Relaxed point defects in Cs2ZnI4 (P21/m)

Each is one defect in a periodic cell, named by the atoms that it adds and removes. Nearby atoms may have rearranged, and its site needn't be the most stable one. Unless it was free, the lattice is the bulk crystal's, which may come from another functional.

Te in place of one I atom (Cs16I31TeZn8, charge -1), loosely relaxed in r2SCAN+rVV10:
56
Lattice="-3.8813 8.1191 -10.185 -3.8813 -8.1191 -10.185 -15.2777 0 -0.0485" pbc="T T T"
I -8.513 -0.105 -17.429
I -16.187 -0.04 -17.446
I -19.877 2.043 -16.826
I -12.18 1.989 -16.784
Cs -11.726 -2.122 -16.318
Cs -19.439 -2.029 -16.329
Cs -15.096 2.059 -14.294
Cs -7.484 2.002 -14.212
I -7.1 -2.135 -13.752
I -14.679 -2.013 -13.82
I -18.323 0.091 -13.251
I -18.371 -4.086 -13.159
I -18.306 4.02 -13.25
I -10.82 -4.153 -13.118
I -10.743 0.021 -13.144
I -10.752 3.987 -13.13
Zn -16.959 6.123 -12.556
Zn -9.365 -2.087 -12.477
Zn -16.954 -1.995 -12.55
Zn -9.355 6.082 -12.461
Te -6.357 2.008 -10.627
I -14.04 -6.075 -10.543
I -6.39 -6.15 -10.527
Cs -12.892 -1.996 -10.528
Cs -5.271 -1.769 -10.483
I -14.029 2.07 -10.547
Cs -5.275 5.805 -10.467
Cs -12.889 6.056 -10.521
Cs -17.833 -6.103 -9.92
Cs -10.162 -6.088 -9.86
I -16.656 -1.99 -9.912
Cs -17.879 2.046 -9.904
I -16.661 6.112 -9.916
I -9.066 -2.135 -9.839
Cs -10.042 1.998 -9.847
I -9.066 6.164 -9.831
Zn -6.101 1.991 -8.138
Zn -13.729 -6.08 -7.909
Zn -6.031 -6.139 -7.901
Zn -13.722 2.071 -7.917
I -12.315 -3.994 -7.255
I -4.654 -4.022 -7.283
I -12.35 -0.043 -7.267
I -12.27 4.132 -7.258
I -4.6 -0.06 -7.156
I -4.675 4.067 -7.134
I -15.979 2.111 -6.631
I -8.276 1.953 -6.535
Cs -15.609 -1.986 -6.151
Cs -7.797 -2.004 -6.128
Cs -11.252 2.042 -4.123
Cs -3.699 1.998 -4.059
I -10.8 -1.96 -3.64
I -3.207 -2.004 -3.547
I -14.522 0.072 -2.997
I -6.911 0.043 -2.908

Te in place of one I atom (Cs16I31TeZn8, charge +1), loosely relaxed in r2SCAN+rVV10:
56
Lattice="-3.8813 8.1191 -10.185 -3.8813 -8.1191 -10.185 -15.2777 0 -0.0485" pbc="T T T"
I -8.608 -0.258 -17.399
I -16.083 -0.052 -17.448
I -19.74 2.027 -16.79
I -12.232 1.966 -16.788
Cs -19.258 -1.968 -16.302
Cs -12.083 -1.943 -16.316
Cs -7.485 1.936 -14.289
Cs -15.297 2.072 -14.255
I -7.038 -2.114 -13.808
I -14.801 -1.895 -13.721
I -10.713 -4.087 -13.172
I -10.719 0.07 -13.187
I -18.373 -4.108 -13.135
I -10.747 3.944 -13.082
I -18.482 4.056 -13.051
I -18.541 0.085 -13.046
Zn -9.306 -1.996 -12.522
Zn -9.32 6.045 -12.545
Zn -16.992 6.125 -12.501
Zn -17.056 -1.981 -12.443
Cs -5.265 6.642 -10.858
I -13.963 -6.08 -10.546
I -6.375 -5.992 -10.487
Cs -5.186 -2.223 -10.451
Cs -12.845 -1.968 -10.523
I -13.953 2.065 -10.514
Cs -12.875 6.116 -10.524
Te -6.205 2.484 -10.169
Cs -17.735 -6.129 -9.883
Cs -10.143 -6.115 -9.927
I -8.908 -1.795 -9.879
Cs -17.677 1.998 -9.877
I -8.955 6.132 -9.923
I -16.704 6.199 -9.867
I -16.656 -2.017 -9.828
Cs -10.163 2.063 -9.824
I -5.286 4.144 -8.175
Zn -13.609 -6.08 -7.923
Zn -6.447 1.242 -7.947
Zn -13.658 2.076 -7.875
Zn -6.078 -6.214 -7.844
I -12.196 -3.984 -7.298
I -4.614 -4.171 -7.191
I -12.31 -0.038 -7.211
I -12.197 4.149 -7.229
I -4.541 -0.172 -7.136
I -15.947 2.163 -6.604
I -8.407 1.738 -6.456
Cs -7.916 -2.263 -6.057
Cs -15.433 -2.093 -6.138
Cs -3.568 1.997 -4.029
Cs -11.265 2.097 -4.031
I -3.226 -2.164 -3.744
I -10.853 -2.097 -3.593
I -14.387 0.135 -3.142
I -6.819 0.024 -3.011

Te in place of one I atom (Cs16I31TeZn8, atomic moments summing to 0.5 μB), relaxed in r2SCAN+rVV10:
56
Lattice="-3.8813 8.1191 -10.185 -3.8813 -8.1191 -10.185 -15.2777 0 -0.0485" pbc="T T T"
I -16.167 -0.055 -17.451
I -8.505 -0.079 -17.404
I -19.842 2.039 -16.811
I -12.183 1.997 -16.78
Cs -11.765 -2.069 -16.282
Cs -19.401 -2.01 -16.329
Cs -15.184 2.043 -14.278
Cs -7.565 2.013 -14.3
I -14.736 -1.971 -13.793
I -7.088 -2.048 -13.779
I -18.367 -4.125 -13.177
I -18.397 4.023 -13.162
I -10.753 -4.127 -13.097
I -10.767 0.048 -13.129
I -18.445 0.06 -13.136
I -10.783 3.962 -13.125
Zn -16.999 -2.011 -12.513
Zn -9.345 -2.027 -12.486
Zn -9.341 6.023 -12.475
Zn -16.978 6.107 -12.535
Te -6.41 2.028 -10.588
I -14 -6.073 -10.542
I -6.368 -6.121 -10.52
Cs -5.22 -2.175 -10.523
Cs -12.882 -2.015 -10.525
I -14.023 2.051 -10.525
Cs -12.874 6.067 -10.517
Cs -5.21 6.213 -10.535
Cs -17.773 -6.101 -9.901
I -16.655 -2.019 -9.885
I -8.988 -1.982 -9.854
Cs -17.802 2.047 -9.894
I -16.659 6.127 -9.898
Cs -10.145 -6.086 -9.849
Cs -10.185 2.001 -9.807
I -8.968 5.959 -9.85
Zn -6.144 1.989 -8.027
Zn -13.699 -6.085 -7.908
Zn -6.038 -6.121 -7.879
Zn -13.718 2.052 -7.893
I -12.291 -3.994 -7.26
I -4.677 -0.081 -7.323
I -4.733 4.1 -7.326
I -4.633 -4.028 -7.234
I -12.337 -0.056 -7.247
I -12.291 4.129 -7.238
I -15.983 2.08 -6.617
I -8.305 1.962 -6.528
Cs -15.549 -2.026 -6.15
Cs -7.851 -2.042 -6.094
Cs -3.719 2.019 -4.157
Cs -11.279 2.037 -4.1
I -3.21 -2.073 -3.597
I -10.829 -2.01 -3.617
I -14.505 0.078 -3.014
I -6.843 0.024 -2.886
